Relaxed structures from a DFT study of CO adsorbed on Al-terminated θ-CuAl2(001)

They can include metastable forms and reference structures, such as a clean host or a free molecule. Learned potentials proposed many of the starting structures, and made any amorphous part.

A slab (Al64CCu24O), relaxed in rev-vdW-DF2 with the first 48 atoms held:
90
Lattice="12.0884 0 0 0 12.0884 0 0 0 22.5" pbc="T T F"
Al 3.979 0.957 6
Al 10.023 0.957 6
Al 0.957 2.065 6
Al 7.001 2.065 6
Al 5.088 3.979 6
Al 11.132 3.979 6
Al 2.065 5.088 6
Al 8.11 5.088 6
Al 3.979 7.001 6
Al 10.023 7.001 6
Al 0.957 8.11 6
Al 7.001 8.11 6
Al 5.088 10.023 6
Al 11.132 10.023 6
Al 2.065 11.132 6
Al 8.11 11.132 6
Cu 0 0 7.218
Cu 6.044 0 7.218
Cu 3.022 3.022 7.218
Cu 9.066 3.022 7.218
Cu 0 6.044 7.218
Cu 6.044 6.044 7.218
Cu 3.022 9.066 7.218
Cu 9.066 9.066 7.218
Al 2.065 0.957 8.435
Al 8.11 0.957 8.435
Al 5.088 2.065 8.435
Al 11.132 2.065 8.435
Al 0.957 3.979 8.435
Al 7.001 3.979 8.435
Al 3.979 5.088 8.435
Al 10.023 5.088 8.435
Al 2.065 7.001 8.435
Al 8.11 7.001 8.435
Al 5.088 8.11 8.435
Al 11.132 8.11 8.435
Al 0.957 10.023 8.435
Al 7.001 10.023 8.435
Al 3.979 11.132 8.435
Al 10.023 11.132 8.435
Cu 0 0 9.653
Cu 6.044 0 9.653
Cu 3.022 3.022 9.653
Cu 9.066 3.022 9.653
Cu 0 6.044 9.653
Cu 6.044 6.044 9.653
Cu 3.022 9.066 9.653
Cu 9.066 9.066 9.653
Al 3.955 0.938 10.81
Al 10.02 0.96 10.818
Al 0.934 2.078 10.812
Al 6.994 2.082 10.826
Al 5.097 3.975 10.82
Al 11.125 3.985 10.811
Al 2.073 5.107 10.809
Al 8.141 5.135 10.83
Al 3.967 6.992 10.807
Al 0.926 8.117 10.795
Al 7.003 8.103 10.791
Al 5.096 10.005 10.817
Al 11.126 10.003 10.8
Al 8.128 11.164 10.798
Al 10.037 7.008 10.897
Al 2.048 11.127 10.858
Cu 6.047 0.003 12.123
Cu 3.01 3.034 12.115
Cu 9.059 3.065 12.15
Cu 0.008 6.055 12.09
Cu 6.066 6.057 12.14
Cu 2.961 9.084 12.141
Cu 9.047 9.091 12.096
Cu 12.087 12.073 12.137
Al 2.091 0.946 13.106
Al 8.159 0.923 13.099
Al 5.081 2.076 13.111
Al 11.166 2.101 13.105
Al 6.922 3.927 13.088
Al 0.921 3.975 13.104
Al 3.944 5.124 13.1
Al 2.075 6.973 13.105
Al 5.036 8.153 13.1
Al 0.712 9.822 13.064
Al 6.953 10.017 13.085
Al 10.007 11.141 13.117
Al 3.941 11.176 13.101
Al 10.059 5.09 13.177
Al 7.762 7.333 13.364
Al 10.96 7.902 13.452
C 9.594 6.687 14.295
O 8.485 6.96 15.003

A slab (Al64CCu24O), relaxed in rev-vdW-DF2 with the first 48 atoms held:
90
Lattice="12.0884 0 0 0 12.0884 0 0 0 22.5" pbc="T T F"
Al 3.979 0.957 6
Al 10.023 0.957 6
Al 0.957 2.065 6
Al 7.001 2.065 6
Al 5.088 3.979 6
Al 11.132 3.979 6
Al 2.065 5.088 6
Al 8.11 5.088 6
Al 3.979 7.001 6
Al 10.023 7.001 6
Al 0.957 8.11 6
Al 7.001 8.11 6
Al 5.088 10.023 6
Al 11.132 10.023 6
Al 2.065 11.132 6
Al 8.11 11.132 6
Cu 0 0 7.218
Cu 6.044 0 7.218
Cu 3.022 3.022 7.218
Cu 9.066 3.022 7.218
Cu 0 6.044 7.218
Cu 6.044 6.044 7.218
Cu 3.022 9.066 7.218
Cu 9.066 9.066 7.218
Al 2.065 0.957 8.435
Al 8.11 0.957 8.435
Al 5.088 2.065 8.435
Al 11.132 2.065 8.435
Al 0.957 3.979 8.435
Al 7.001 3.979 8.435
Al 3.979 5.088 8.435
Al 10.023 5.088 8.435
Al 2.065 7.001 8.435
Al 8.11 7.001 8.435
Al 5.088 8.11 8.435
Al 11.132 8.11 8.435
Al 0.957 10.023 8.435
Al 7.001 10.023 8.435
Al 3.979 11.132 8.435
Al 10.023 11.132 8.435
Cu 0 0 9.653
Cu 6.044 0 9.653
Cu 3.022 3.022 9.653
Cu 9.066 3.022 9.653
Cu 0 6.044 9.653
Cu 6.044 6.044 9.653
Cu 3.022 9.066 9.653
Cu 9.066 9.066 9.653
Al 10.009 0.958 10.819
Al 0.946 2.092 10.818
Al 7.004 2.087 10.775
Al 5.091 3.964 10.799
Al 2.072 5.088 10.81
Al 8.128 5.096 10.785
Al 3.967 6.987 10.823
Al 10.023 7.01 10.793
Al 5.104 10.023 10.791
Al 11.162 10 10.811
Al 8.11 11.143 10.822
Al 2.098 11.151 10.812
Al 3.999 0.98 10.856
Al 11.123 4 10.863
Al 0.981 8.08 10.871
Al 6.991 8.117 10.87
Cu 6.035 6.022 11.947
Cu 0.009 0.004 12.119
Cu 6.044 0.056 12.133
Cu 3.077 3.057 12.174
Cu 9.049 3.092 12.164
Cu 12.068 6.044 12.188
Cu 3.063 9.022 12.163
Cu 9.035 9.058 12.161
Al 5.305 2.233 13.046
Al 2.125 0.913 13.093
Al 8.142 0.964 13.116
Al 11.152 2.091 13.112
Al 0.934 3.93 13.121
Al 9.809 5.345 13.058
Al 2.21 6.817 13.086
Al 11.165 8.183 13.116
Al 0.965 10.006 13.113
Al 6.899 10.044 13.074
Al 3.979 11.131 13.126
Al 9.987 11.178 13.086
Al 5.141 8.08 13.302
Al 7.148 4.136 13.445
Al 4.116 5.005 13.413
Al 7.86 7.126 13.418
C 5.953 5.66 13.93
O 6.239 6.995 14.493

A slab (Al64CCu24O), relaxed in rev-vdW-DF2 with the first 48 atoms held:
90
Lattice="12.0884 0 0 0 12.0884 0 0 0 22.5" pbc="T T F"
Al 3.979 0.957 6
Al 10.023 0.957 6
Al 0.957 2.065 6
Al 7.001 2.065 6
Al 5.088 3.979 6
Al 11.132 3.979 6
Al 2.065 5.088 6
Al 8.11 5.088 6
Al 3.979 7.001 6
Al 10.023 7.001 6
Al 0.957 8.11 6
Al 7.001 8.11 6
Al 5.088 10.023 6
Al 11.132 10.023 6
Al 2.065 11.132 6
Al 8.11 11.132 6
Cu 0 0 7.218
Cu 6.044 0 7.218
Cu 3.022 3.022 7.218
Cu 9.066 3.022 7.218
Cu 0 6.044 7.218
Cu 6.044 6.044 7.218
Cu 3.022 9.066 7.218
Cu 9.066 9.066 7.218
Al 2.065 0.957 8.435
Al 8.11 0.957 8.435
Al 5.088 2.065 8.435
Al 11.132 2.065 8.435
Al 0.957 3.979 8.435
Al 7.001 3.979 8.435
Al 3.979 5.088 8.435
Al 10.023 5.088 8.435
Al 2.065 7.001 8.435
Al 8.11 7.001 8.435
Al 5.088 8.11 8.435
Al 11.132 8.11 8.435
Al 0.957 10.023 8.435
Al 7.001 10.023 8.435
Al 3.979 11.132 8.435
Al 10.023 11.132 8.435
Cu 0 0 9.653
Cu 6.044 0 9.653
Cu 3.022 3.022 9.653
Cu 9.066 3.022 9.653
Cu 0 6.044 9.653
Cu 6.044 6.044 9.653
Cu 3.022 9.066 9.653
Cu 9.066 9.066 9.653
Al 10.018 0.945 10.829
Al 3.994 0.965 10.796
Al 0.944 2.088 10.809
Al 6.963 2.102 10.849
Al 11.14 3.973 10.81
Al 2.084 5.1 10.802
Al 8.102 5.074 10.795
Al 3.966 6.982 10.8
Al 10.004 6.976 10.816
Al 0.948 8.118 10.826
Al 6.979 8.121 10.81
Al 5.095 10.014 10.809
Al 11.143 10.012 10.814
Al 8.121 11.136 10.831
Al 2.092 11.151 10.816
Al 5.081 3.984 10.962
Cu 0.021 0.015 12.126
Cu 6.073 -0.001 12.13
Cu 3.014 3.035 12.097
Cu 9.068 2.994 12.129
Cu 0.01 6.052 12.129
Cu 6.032 6.051 12.096
Cu 9.052 9.045 12.126
Cu 3.015 9.056 12.129
Al 2.12 0.936 13.089
Al 8.193 0.874 13.104
Al 11.209 2.133 13.095
Al 0.986 3.993 13.137
Al 10.023 5.093 13.113
Al 2.179 6.888 13.064
Al 8.13 6.944 13.092
Al 5.074 8.079 13.135
Al 11.156 8.148 13.097
Al 6.933 9.944 13.096
Al 0.919 9.998 13.096
Al 3.974 11.129 13.112
Al 10.039 11.117 13.124
Al 7.209 4.112 13.242
Al 4.937 1.84 13.255
Al 4.027 5.039 13.397
C 5.622 3.432 14.26
O 4.798 4.264 14.885

A slab (Al64CCu24O), relaxed in rev-vdW-DF2 with the first 48 atoms held:
90
Lattice="12.0884 0 0 0 12.0884 0 0 0 22.5" pbc="T T F"
Al 3.979 0.957 6
Al 10.023 0.957 6
Al 0.957 2.065 6
Al 7.001 2.065 6
Al 5.088 3.979 6
Al 11.132 3.979 6
Al 2.065 5.088 6
Al 8.11 5.088 6
Al 3.979 7.001 6
Al 10.023 7.001 6
Al 0.957 8.11 6
Al 7.001 8.11 6
Al 5.088 10.023 6
Al 11.132 10.023 6
Al 2.065 11.132 6
Al 8.11 11.132 6
Cu 0 0 7.218
Cu 6.044 0 7.218
Cu 3.022 3.022 7.218
Cu 9.066 3.022 7.218
Cu 0 6.044 7.218
Cu 6.044 6.044 7.218
Cu 3.022 9.066 7.218
Cu 9.066 9.066 7.218
Al 2.065 0.957 8.435
Al 8.11 0.957 8.435
Al 5.088 2.065 8.435
Al 11.132 2.065 8.435
Al 0.957 3.979 8.435
Al 7.001 3.979 8.435
Al 3.979 5.088 8.435
Al 10.023 5.088 8.435
Al 2.065 7.001 8.435
Al 8.11 7.001 8.435
Al 5.088 8.11 8.435
Al 11.132 8.11 8.435
Al 0.957 10.023 8.435
Al 7.001 10.023 8.435
Al 3.979 11.132 8.435
Al 10.023 11.132 8.435
Cu 0 0 9.653
Cu 6.044 0 9.653
Cu 3.022 3.022 9.653
Cu 9.066 3.022 9.653
Cu 0 6.044 9.653
Cu 6.044 6.044 9.653
Cu 3.022 9.066 9.653
Cu 9.066 9.066 9.653
Al 3.965 0.941 10.814
Al 9.998 0.932 10.799
Al 0.942 2.072 10.819
Al 6.983 2.084 10.799
Al 5.091 3.975 10.816
Al 11.139 3.964 10.819
Al 2.079 5.101 10.818
Al 8.115 5.102 10.819
Al 3.977 6.999 10.836
Al 10.007 6.987 10.814
Al 0.953 8.113 10.816
Al 6.99 8.125 10.806
Al 5.103 10.012 10.806
Al 11.15 10.005 10.8
Al 2.08 11.137 10.819
Al 8.101 11.123 10.87
Cu 3.015 3.02 12.123
Cu 9.059 3.026 12.127
Cu 12.086 6.037 12.123
Cu 6.039 6.056 12.131
Cu 3.034 9.061 12.132
Cu 9.062 9.071 12.119
Cu 0.003 12.081 12.127
Cu 6.048 12.084 12.119
Al 2.109 0.915 13.095
Al 8.127 0.957 13.086
Al 5.104 2.087 13.102
Al 11.139 2.073 13.111
Al 0.906 3.928 13.094
Al 6.952 3.947 13.093
Al 3.946 5.113 13.109
Al 9.981 5.131 13.095
Al 2.091 6.968 13.108
Al 8.129 6.99 13.107
Al 11.153 8.126 13.102
Al 5.195 8.217 13.077
Al 0.924 9.974 13.093
Al 10.023 11.149 13.087
Al 3.968 11.151 13.107
Al 7.062 10.085 13.267
C 8.024 11.045 14.801
O 8.192 11.211 15.953
